Relaxed structures: Fddd Ag2SeO4(011) on R3m BaTiO3(11-20)

1 cell of Ag2SeO4(011) on 2 of BaTiO3(11-20), with [100] along [1-102]; the film is strained by −3.5% and −4.9% in the plane and +6.9% along its normal. The learned potential PET-MAD placed the film on the substrate, for up to three pairs of terminations. DFT then relaxed up to 6 Å on each side of the interface, with the rest of the substrate held and the rest of the film rigid, and the same atoms of each slab alone.

The interface (24 Ag, 14 Ba, 90 O, 12 Se and 14 Ti atoms), relaxed in r2SCAN+rVV10:
154
Lattice="0.0153 5.6645 0 -8.0031 0 0 0 0 60.48" pbc="T T F"
O -6.028 4.232 7.916
O -2.026 4.232 7.916
Ba -4.006 5.642 8.949
Ba -0.004 5.642 8.949
O -4.043 2.667 9.092
O -0.041 2.667 9.092
Ti -5.999 3.031 9.172
Ti -1.997 3.031 9.172
O -6.046 1.244 10.432
O -2.044 1.244 10.432
O -6.033 4.158 10.583
O -2.031 4.158 10.583
Ti -5.945 0.079 11.89
Ti -1.943 0.079 11.89
Ba -3.997 2.823 11.947
Ba 0.005 2.823 11.947
O -4.062 5.612 11.894
O -0.061 5.612 11.894
O -6.042 1.338 13.311
O -2.04 1.338 13.311
O -6.034 4.17 13.347
O -2.033 4.17 13.347
O -4.062 2.771 14.742
O -0.06 2.771 14.742
Ti -5.956 2.886 14.742
Ti -1.955 2.886 14.742
Ba -3.989 5.661 14.742
Ba 0.013 5.661 14.742
O -6.034 4.17 16.138
O -2.033 4.17 16.138
O -6.042 1.338 16.173
O -2.04 1.338 16.173
Ti -5.964 0.054 17.569
Ti -1.962 0.054 17.569
Ba -3.997 2.829 17.569
Ba 0.005 2.829 17.569
O -4.054 5.604 17.569
O -0.053 5.604 17.569
O -6.042 1.338 18.965
O -2.04 1.338 18.965
O -6.034 4.17 19
O -2.033 4.17 19
O -4.062 2.771 20.396
O -0.06 2.771 20.396
Ti -5.956 2.886 20.396
Ti -1.955 2.886 20.396
Ba -3.989 5.661 20.396
Ba 0.013 5.661 20.396
O -6.044 1.349 21.843
O -2.038 1.345 21.842
O -6.033 4.17 21.78
O -2.032 4.168 21.781
Ti -5.967 0.071 23.23
Ti -1.939 0.071 23.231
Ba -3.998 2.836 23.196
Ba 0.003 2.832 23.229
O -4.064 5.618 23.235
O -0.051 5.609 23.224
O -6.041 4.178 24.611
O -2.021 4.18 24.611
O -6.061 1.287 24.669
O -2.019 1.29 24.659
O -4.04 2.758 25.943
Ba -4.009 0.053 26.003
Ti -5.952 2.982 26.016
Ti -2.011 2.984 26.016
Ba -7.997 0.043 26.149
O -0.056 2.759 26.055
O -5.995 4.163 27.344
O -2.101 4.162 27.344
O -2.171 1.295 27.698
O -5.941 1.359 27.695
Ag -0.101 3.475 28.486
Ag -4.076 4.199 28.63
O -0.191 0.186 29.053
Se -1.676 0.893 29.226
Se -5.648 1.451 29.321
O -4.146 2.093 29.554
O -6.701 2.434 30.13
O -2.618 5.498 30.058
O -5.568 5.635 30.051
O -1.484 2.243 30.176
Ag -7.43 4.646 31.069
Ag -3.3 3.419 31.282
Ag -3.927 0.646 31.966
Ag -7.967 1.696 31.996
O -1.275 3.795 32.424
O -5.374 4.368 32.444
O -7.932 0.053 33.631
O -3.889 2.516 33.637
Se -5.267 3.411 33.787
Se -1.254 4.754 33.773
O -6.612 2.453 33.932
O -2.634 5.646 33.925
O -1.144 3.866 35.18
O -5.144 4.311 35.184
Ag -6.482 0.612 35.443
Ag -2.456 1.862 35.422
Ag -3.188 4.722 36.441
Ag -7.211 3.469 36.465
O -4.522 1.022 36.703
O -0.521 1.466 36.707
O -3.063 2.885 37.959
O -7.023 5.348 37.965
Se -0.413 0.579 38.115
Se -4.404 1.922 38.101
O -5.783 2.814 38.252
O -1.743 5.285 38.26
O -4.294 1.034 39.508
O -0.291 1.479 39.512
Ag -5.59 4.694 39.75
Ag -1.613 3.445 39.771
Ag -2.358 0.636 40.792
Ag -6.338 1.89 40.769
O -7.656 3.855 41.031
O -3.655 4.298 41.035
O -6.213 0.053 42.286
O -2.169 2.516 42.292
Se -3.547 3.411 42.442
Se -7.538 4.754 42.429
O -4.892 2.453 42.587
O -0.914 5.646 42.58
O -7.428 3.866 43.835
O -3.425 4.311 43.84
Ag -4.763 0.612 44.099
Ag -0.737 1.862 44.077
Ag -5.492 3.469 45.12
Ag -1.469 4.722 45.096
O -2.802 1.022 45.358
O -6.804 1.466 45.362
O -1.344 2.885 46.614
O -5.303 5.348 46.62
Se -6.697 0.579 46.77
Se -2.684 1.922 46.756
O -4.064 2.814 46.907
O -0.023 5.285 46.915
O -2.573 0.983 48.121
O -6.617 1.52 48.135
Ag -0.012 3.499 48.505
Ag -3.986 4.658 48.478
Ag -0.66 0.685 49.445
Ag -4.655 1.811 49.416
O -6.051 3.765 49.792
O -2.058 4.41 49.8
O -4.647 0.005 51.017
O -0.636 2.508 51.028
Se -1.944 3.505 51.196
Se -5.932 4.663 51.19
O -3.313 2.559 51.295
O -7.303 5.606 51.308
Ag -2.605 0.68 52.123
Ag -6.595 1.826 52.119
O -5.774 3.757 52.552
O -1.794 4.407 52.562

The strained slab of Fddd Ag2SeO4(011) alone (24 Ag, 48 O and 12 Se atoms), relaxed in r2SCAN+rVV10:
84
Lattice="0.0153 5.6645 0 -8.0031 0 0 0 0 38.4" pbc="T T F"
O -6.145 1.001 6.916
O -2.155 1.62 6.921
Ag -1.333 3.563 7.345
Ag -5.341 4.71 7.341
O -4.626 2.83 8.19
O -0.611 5.454 8.181
Se -2.002 0.724 8.286
Se -5.99 1.883 8.291
O -7.309 2.858 8.489
O -3.29 5.386 8.457
O -5.865 0.962 9.672
O -1.898 1.629 9.679
Ag -3.282 3.597 10.048
Ag -7.277 4.696 10.027
Ag -3.937 0.728 10.994
Ag -7.924 1.87 10.964
O -1.308 3.865 11.332
O -5.353 4.388 11.348
O -7.912 0.097 12.558
O -3.869 2.56 12.564
Se -5.247 3.455 12.714
Se -1.234 4.798 12.7
O -2.629 0.025 12.851
O -6.592 2.497 12.859
O -1.125 3.91 14.107
O -5.125 4.355 14.111
Ag -2.437 1.906 14.349
Ag -6.463 0.656 14.37
Ag -7.192 3.512 15.391
Ag -3.169 4.766 15.368
O -4.502 1.066 15.63
O -0.501 1.509 15.634
O -3.043 2.929 16.885
O -7.003 5.392 16.891
Se -0.393 0.622 17.041
Se -4.384 1.966 17.028
O -5.763 2.857 17.179
O -1.723 5.329 17.186
O -4.274 1.077 18.434
O -0.271 1.522 18.439
Ag -1.593 3.488 18.698
Ag -5.571 4.738 18.676
Ag -2.338 0.68 19.719
Ag -6.318 1.933 19.695
O -7.636 3.898 19.957
O -3.635 4.341 19.962
O -6.193 0.097 21.213
O -2.149 2.56 21.219
Se -3.527 3.455 21.369
Se -7.518 4.798 21.355
O -0.91 0.025 21.506
O -4.873 2.497 21.514
O -7.408 3.91 22.762
O -3.405 4.355 22.766
Ag -4.743 0.656 23.025
Ag -0.717 1.906 23.004
Ag -5.472 3.512 24.046
Ag -1.449 4.766 24.023
O -2.783 1.066 24.285
O -6.785 1.509 24.289
O -1.324 2.929 25.54
O -5.284 5.392 25.547
Se -6.677 0.622 25.697
Se -2.664 1.966 25.683
O -4.044 2.857 25.834
O -0.004 5.329 25.841
O -2.554 1.026 27.048
O -6.597 1.564 27.061
Ag 0.007 3.542 27.431
Ag -3.966 4.702 27.405
Ag -4.635 1.855 28.343
Ag -0.64 0.729 28.372
O -6.031 3.808 28.718
O -2.039 4.454 28.727
O -4.628 0.049 29.944
O -0.616 2.552 29.955
Se -1.924 3.549 30.123
Se -5.912 4.707 30.116
O -3.293 2.602 30.222
O -7.284 5.649 30.234
Ag -2.585 0.724 31.05
Ag -6.576 1.87 31.046
O -5.754 3.801 31.478
O -1.774 4.45 31.488
